Relaxed structures from a DFT study of gaseous Zn(OH)(Me-amd); name: (N,N'-dimethylacetamidinato)(hydroxo)zinc

They can include metastable forms and fragments. An ion may have rearranged or come apart. Learned potentials proposed many of the starting structures.

The neutral form of Zn(OH)(Me-amd) (4 C, 10 H, 2 N, 1 O and 1 Zn atoms, singlet), relaxed in ωB97X-D3(BJ):
18
pbc="F F F"
Zn 1.602 -1.297 -0.329
O 3.004 -2.379 -0.673
H 3.124 -3.093 -0.04
C 0.512 1.321 -2.046
N 0.592 0.313 -1.012
C -0.248 0.237 0.011
C -1.401 1.172 0.25
N 0.034 -0.772 0.832
C -0.749 -1.054 2.012
H 1.328 1.157 -2.764
H -0.436 1.276 -2.613
H 0.625 2.347 -1.651
H -2.342 0.601 0.29
H -1.486 1.937 -0.531
H -1.282 1.67 1.224
H -1.801 -1.303 1.777
H -0.318 -1.921 2.532
H -0.757 -0.212 2.73

The cation of Zn(OH)(Me-amd) (4 C, 10 H, 2 N, 1 O and 1 Zn atoms, charge +1, doublet), relaxed in ωB97X-D3(BJ):
18
pbc="F F F"
Zn 1.63 -1.378 -0.268
O 3.018 -2.353 -0.748
H 3.271 -3.098 -0.194
C 0.555 1.275 -2.031
N 0.576 0.3 -0.966
C -0.309 0.279 0.036
C -1.451 1.215 0.251
N 0.001 -0.744 0.843
C -0.764 -1.051 2.029
H 1.401 1.094 -2.704
H -0.387 1.196 -2.6
H 0.622 2.296 -1.621
H -2.394 0.649 0.306
H -1.532 1.958 -0.551
H -1.326 1.743 1.21
H -1.803 -1.304 1.755
H -0.309 -1.899 2.553
H -0.798 -0.176 2.701

The anion of Zn(OH)(Me-amd) (4 C, 10 H, 2 N, 1 O and 1 Zn atoms, charge -1, doublet), relaxed in ωB97X-D3(BJ):
18
pbc="F F F"
Zn 2.027 -1.066 0.063
O 2.27 -2.73 -0.831
H 3.18 -3.008 -0.687
C 0.63 1.361 -1.925
N 0.743 0.398 -0.864
C -0.179 0.24 0.069
C -1.464 1.041 0.138
N 0.115 -0.677 0.976
C -0.764 -0.971 2.073
H 1.543 1.316 -2.541
H -0.224 1.171 -2.609
H 0.539 2.41 -1.57
H -2.332 0.365 0.181
H -1.586 1.712 -0.722
H -1.479 1.647 1.059
H -1.747 -1.381 1.755
H -0.295 -1.734 2.714
H -0.977 -0.094 2.723
